Relaxed crystal structures

TaGe2 (P6222), relaxed in LDA:
{"group": "P6_222", "cell": {"a": 4.904, "c": 6.682}, "sites": [["Ta", "3c", 0.5, 0, 0], ["Ge", "6i", 0.1641, 0.3282, 0]]}
